Relaxed surfaces of NaNbO2 (P63/mmc)

Miller indices refer to the conventional cell with roughly a = 2.9 Å, c = 11.6 Å. A slab's termination, or an adsorbate's site, needn't be the most stable one. Unless it was free, the lattice is the bulk crystal's, which may come from another functional.

A (10-11) slab (20 Na, 20 Nb and 40 O atoms), relaxed in r2SCAN:
80
Lattice="5.9141 0 0 1.4785 11.789 0 0 0 27.3187" pbc="T T F"
Na 5.914 0.351 7.303
Nb 2.978 8.726 7.725
Nb 5.893 8.726 7.725
O 1.478 7.302 8.142
O 4.436 7.296 8.165
Na 2.953 5.51 8.517
Na 5.918 5.51 8.52
O 1.443 1.412 8.678
O 4.472 1.412 8.678
O 4.436 9.82 8.701
O 1.479 9.876 8.712
O 1.483 3.898 9.224
O 4.431 3.899 9.223
Nb 2.957 2.456 9.654
Nb 5.914 2.478 9.688
Na 2.99 11.284 9.799
Na 5.881 11.284 9.799
Nb 1.479 8.228 10.125
Nb 4.436 8.206 10.158
O 2.957 6.791 10.684
O 5.914 6.791 10.683
O 2.957 0.823 11.061
O 5.914 0.827 11.073
Na 1.481 5.061 11.145
Na 4.433 5.057 11.146
O 2.961 9.312 11.226
O 5.91 9.312 11.227
O 2.957 3.323 11.632
O 5.914 3.332 11.653
Nb 1.48 1.886 12.183
Nb 4.434 1.887 12.182
Na 1.479 10.692 12.375
Na 4.435 10.692 12.388
Nb 2.957 7.682 12.639
Nb 5.914 7.682 12.639
O 1.478 6.23 13.174
O 4.437 6.23 13.175
O 1.479 0.234 13.58
O 4.435 0.237 13.579
Na 2.957 4.502 13.654
Na 5.915 4.505 13.665
O 1.478 8.773 13.738
O 4.436 8.771 13.74
O 1.48 2.778 14.145
O 4.435 2.777 14.143
Nb 2.957 1.325 14.68
Nb 5.914 1.325 14.679
Na 2.956 10.104 14.944
Na 5.915 10.105 14.93
Nb 1.477 7.121 15.135
Nb 4.437 7.121 15.137
O 2.957 5.676 15.666
O 5.914 5.684 15.687
O 1.475 11.484 16.092
O 4.44 11.484 16.092
Na 1.476 3.946 16.174
Na 4.438 3.95 16.172
O 2.957 8.181 16.245
O 5.914 8.185 16.258
O 2.957 2.217 16.635
O 5.914 2.216 16.635
Nb 1.478 0.78 17.193
Nb 4.436 0.802 17.16
Na 1.446 9.512 17.519
Na 4.468 9.512 17.519
Nb 2.957 6.53 17.63
Nb 5.914 6.551 17.664
O 1.474 5.109 18.094
O 4.44 5.108 18.095
O 1.515 7.596 18.641
O 4.4 7.595 18.641
O 2.957 10.92 18.607
O 5.914 10.976 18.618
Na 2.953 3.497 18.799
Na 5.918 3.498 18.801
O 1.479 1.705 19.177
O 4.435 1.712 19.154
Nb 2.978 0.281 19.593
Nb 5.893 0.281 19.593
Na 2.957 8.657 20.016

A (20-21) slab (18 Na, 18 Nb and 36 O atoms), relaxed in r2SCAN with the first 29 atoms held:
72
Lattice="2.9571 0 0 1.4785 23.1569 0 0 0 27.758" pbc="T T F"
O 1.479 0.903 11.72
O 1.479 18.247 11.932
O 1.479 3.494 12.008
Na 2.957 10.87 11.97
O 1.479 20.838 12.22
Nb 1.479 7.917 12.5
Na 2.957 16.589 12.606
Nb 2.957 2.104 12.712
O 1.479 12.34 12.993
O 2.957 6.527 13.205
Na 2.957 22.307 13.243
O 1.479 14.93 13.281
O 2.957 9.118 13.493
Nb 1.479 19.354 13.773
Na 1.479 4.869 13.879
Nb 2.957 13.541 13.985
O 2.957 0.62 14.265
Na 1.479 10.587 14.515
O 2.957 17.964 14.477
O 2.957 3.21 14.553
O 2.957 20.554 14.765
Nb 2.957 7.634 15.046
Na 1.479 16.306 15.152
Nb 1.479 1.821 15.258
O 2.957 12.057 15.538
O 1.479 6.244 15.75
O 2.957 14.647 15.826
Na 1.479 22.024 15.788
O 1.479 8.834 16.038
Nb 1.479 8.473 7.538
O 2.957 7.085 8.106
Na 2.957 23.04 8.06
O 2.957 9.699 8.4
Na 1.478 5.333 8.662
Nb 1.479 19.91 8.785
O 2.957 1.193 9.25
Na 1.479 11.282 9.336
O 2.957 18.517 9.354
O 2.957 3.754 9.538
O 2.957 21.14 9.694
Na 1.479 16.782 9.943
Nb 2.957 8.2 9.972
Nb 1.479 2.391 10.158
O 2.957 12.63 10.531
O 1.479 6.827 10.652
Na 1.479 22.6 10.694
O 2.957 15.188 10.815
O 1.479 9.388 10.94
Nb 2.957 19.625 11.242
Na 2.957 5.157 11.313
Nb 1.479 13.827 11.429
Nb 2.957 19.075 16.324
Na 2.957 4.575 16.439
Nb 1.479 13.28 16.507
O 1.479 0.345 16.809
O 1.479 17.714 16.939
O 1.479 2.897 17.103
O 1.479 20.27 17.226
Na 2.957 10.257 17.305
Nb 1.479 7.304 17.633
Nb 2.957 1.529 17.783
Na 2.957 16.165 17.807
O 1.479 11.864 18.113
O 2.957 5.917 18.207
O 2.957 8.387 18.426
O 1.479 14.442 18.364
Na 2.957 21.603 18.42
Nb 2.957 13.075 18.952
Na 1.479 4.401 19.126
O 2.957 0.023 19.35
O 2.957 2.631 19.651
Nb 1.479 1.246 20.215

A (10-11) slab (10 Na, 10 Nb and 20 O atoms), relaxed in r2SCAN with the first 13 atoms held:
40
Lattice="2.9571 0 0 1.4785 11.789 0 0 0 27.1104" pbc="T T F"
O 2.957 3.338 11.651
Nb 1.479 1.881 12.201
Na 1.479 10.676 12.409
Nb 2.957 7.683 12.618
O 1.479 6.225 13.168
O 1.479 0.238 13.585
Na 2.957 4.504 13.659
O 1.479 8.769 13.734
O 1.479 2.782 14.151
Nb 2.957 1.325 14.701
Na 2.957 10.12 14.909
Nb 1.479 7.126 15.118
O 2.957 5.669 15.668
Na 2.957 0.198 7.337
Nb 2.957 8.798 7.72
O 1.479 7.35 8.129
Na 2.957 5.557 8.514
O 1.479 1.366 8.658
O 1.479 9.917 8.762
O 1.478 3.883 9.22
Nb 2.957 2.463 9.691
Na 2.957 11.262 9.909
Nb 1.479 8.238 10.129
O 2.957 6.797 10.658
O 2.957 0.827 11.082
Na 1.479 5.074 11.138
O 2.957 9.326 11.241
O 1.479 11.495 16.11
Na 1.479 3.944 16.168
O 2.957 8.173 16.238
O 2.957 2.222 16.637
Nb 1.479 0.806 17.189
Nb 2.957 6.519 17.656
Na 1.479 9.493 17.655
O 1.479 5.087 18.077
O 1.479 7.514 18.56
O 2.957 11.003 18.623
Na 2.957 3.52 18.84
O 1.479 1.746 19.163
Nb 2.957 0.324 19.595

A (20-23) slab (18 Na, 18 Nb and 36 O atoms), relaxed in r2SCAN with the first 29 atoms held:
72
Lattice="2.9571 0 0 1.4785 24.2633 0 0 0 25.9535" pbc="T T F"
O 1.479 8.071 11.061
Nb 1.479 18.832 11.054
O 2.957 11.327 11.248
Na 2.957 21.831 11.155
Nb 2.957 0.567 11.256
O 2.957 17.325 11.451
Na 1.479 15.562 11.762
O 2.957 13.799 12.074
Nb 1.479 6.294 12.268
O 2.957 19.797 12.276
Na 2.957 9.294 12.369
Nb 1.479 12.293 12.471
O 1.479 23.053 12.463
O 2.957 4.788 12.665
Na 1.479 3.025 12.977
O 2.957 1.262 13.288
O 2.957 7.26 13.491
Nb 2.957 18.021 13.483
Na 1.479 21.02 13.584
O 1.479 10.516 13.677
Nb 2.957 24.019 13.685
O 1.479 16.514 13.88
Na 2.957 14.751 14.191
O 1.479 12.988 14.503
Nb 2.957 5.484 14.697
O 1.479 18.986 14.705
Na 1.479 8.483 14.799
Nb 2.957 11.482 14.9
O 2.957 22.242 14.892
Nb 1.479 7.912 7.508
Na 2.957 11.119 7.453
O 2.957 0.532 7.79
O 2.957 6.435 7.763
Na 1.479 4.605 7.938
O 2.957 2.911 8.522
Na 1.479 22.744 8.476
O 2.957 8.913 8.659
Nb 2.957 19.587 8.705
Nb 1.479 1.443 8.795
O 1.479 12.134 8.893
O 1.479 18.115 8.989
Na 2.957 16.303 9.202
O 1.479 14.571 9.72
Nb 2.957 7.103 9.848
O 1.479 20.634 9.815
Na 1.479 10.124 9.941
Nb 2.957 13.113 10.035
O 2.957 23.898 10.023
O 1.479 5.621 10.229
Na 2.957 3.855 10.537
O 1.479 2.058 10.867
O 1.479 3.995 15.09
Na 2.957 2.21 15.415
O 1.479 0.437 15.703
O 1.479 6.421 15.929
Nb 1.479 17.157 15.945
O 2.957 9.681 16.123
Nb 1.479 23.23 16.094
O 2.957 15.688 16.211
Na 2.957 20.111 16.237
Na 1.479 14.007 16.785
O 2.957 18.051 16.945
O 2.957 12.185 16.964
Nb 1.479 4.627 17.158
Nb 1.479 10.718 17.243
O 2.957 3.16 17.431
O 1.479 21.504 17.363
Na 2.957 7.587 17.488
Na 1.479 1.509 18.022
O 2.957 5.536 18.164
O 1.479 23.966 18.156
Nb 2.957 22.508 18.439

A (10-12) slab (10 Na, 10 Nb and 20 O atoms), relaxed in r2SCAN:
40
Lattice="2.9571 0 0 0 12.5958 0 0 0 26.0181" pbc="T T F"
O 1.479 1.216 7.577
Nb 0 8.524 8.045
Na 1.479 11.696 8.022
Na 0 5.224 8.144
O 1.479 7.038 8.178
O 1.479 3.504 8.555
Nb 0 2.018 8.672
O 1.479 9.44 9.255
O 0 0.101 9.704
Nb 1.479 7.528 10.313
O 0 6.02 10.557
Na 0 10.568 10.618
Na 1.479 4.24 10.663
O 0 2.426 10.796
Nb 1.479 0.904 11.028
O 0 8.38 11.606
O 1.479 11.612 12.065
Nb 0 6.497 12.649
O 1.479 4.968 12.892
Na 0 3.174 13.009
Na 1.479 9.472 13.009
O 1.479 1.38 13.126
Nb 0 12.447 13.369
O 1.479 7.332 13.953
O 0 10.563 14.412
Nb 1.479 5.443 14.99
O 0 3.922 15.222
Na 1.479 2.108 15.355
Na 0 8.376 15.4
O 0 0.328 15.461
Nb 1.479 11.415 15.706
O 0 6.246 16.314
O 1.479 9.504 16.763
Nb 0 4.33 17.346
O 1.479 2.844 17.463
O 1.479 11.906 17.84
Na 0 1.124 17.874
Na 1.479 7.248 17.996
Nb 0 10.42 17.973
O 1.479 5.132 18.441

A (10-13) slab (20 Na, 20 Nb and 40 O atoms), relaxed in r2SCAN:
80
Lattice="5.9141 0 0 1.4785 13.8363 0 0 0 25.4692" pbc="T T F"
Na 5.914 5.013 7.221
O 1.463 6.619 7.564
O 4.451 6.619 7.563
Nb 2.957 8.048 7.701
Nb 5.914 8.106 7.696
O 1.479 13.368 8.097
O 4.435 13.363 8.101
Na 1.482 11.204 8.173
Na 4.432 11.199 8.176
O 1.485 8.749 9.051
O 4.429 8.749 9.051
Nb 1.478 0.12 9.328
Nb 4.436 0.12 9.327
O 2.957 1.603 9.483
O 5.914 1.62 9.466
Na 1.51 3.352 9.548
Na 4.404 3.352 9.548
O 5.914 5.124 9.684
Nb 1.484 6.674 9.744
Nb 4.43 6.674 9.744
O 2.957 5.144 9.754
O 2.956 11.889 10.009
O 5.915 11.889 10.008
Na 2.957 9.637 10.57
Na 5.914 9.634 10.567
O 2.957 7.296 11.17
O 5.914 7.289 11.161
O 1.477 0.156 11.483
O 4.437 0.156 11.481
Nb 1.479 12.452 11.451
Nb 4.435 12.452 11.451
Na 2.956 1.945 11.705
Na 5.915 1.951 11.692
O 1.48 3.729 11.873
O 4.434 3.729 11.873
Nb 2.957 5.271 11.885
Nb 5.914 5.264 11.873
O 1.481 10.417 12.165
O 4.433 10.417 12.165
Na 1.479 8.149 12.735
Na 4.436 8.149 12.735
O 1.476 5.881 13.304
O 4.438 5.881 13.304
Nb 2.957 11.033 13.596
Nb 5.914 11.026 13.585
O 1.477 12.568 13.596
O 4.437 12.568 13.596
Na 1.478 0.51 13.777
Na 4.437 0.516 13.764
O 2.956 2.305 13.988
O 5.915 2.305 13.986
Nb 1.478 3.845 14.018
Nb 4.436 3.845 14.018
O 2.957 9.008 14.309
O 5.914 9.001 14.299
Na 2.957 6.663 14.902
Na 5.914 6.66 14.9
O 2.956 4.409 15.461
O 5.915 4.408 15.46
Nb 1.473 9.623 15.725
Nb 4.441 9.623 15.725
O 5.914 11.154 15.716
O 2.957 11.173 15.785
Na 1.447 12.945 15.922
Na 4.467 12.946 15.921
O 1.479 0.841 16.003
O 4.436 0.858 15.987
Nb 2.957 2.341 16.142
Nb 5.914 2.341 16.142
O 1.472 7.548 16.419
O 4.442 7.548 16.418
Na 1.476 5.094 17.296
Na 4.439 5.098 17.293
O 1.478 2.93 17.372
O 4.436 2.935 17.368
Nb 2.957 8.191 17.773
Nb 5.914 8.25 17.768
O 1.494 9.679 17.906
O 4.42 9.678 17.906
Na 2.957 11.284 18.248
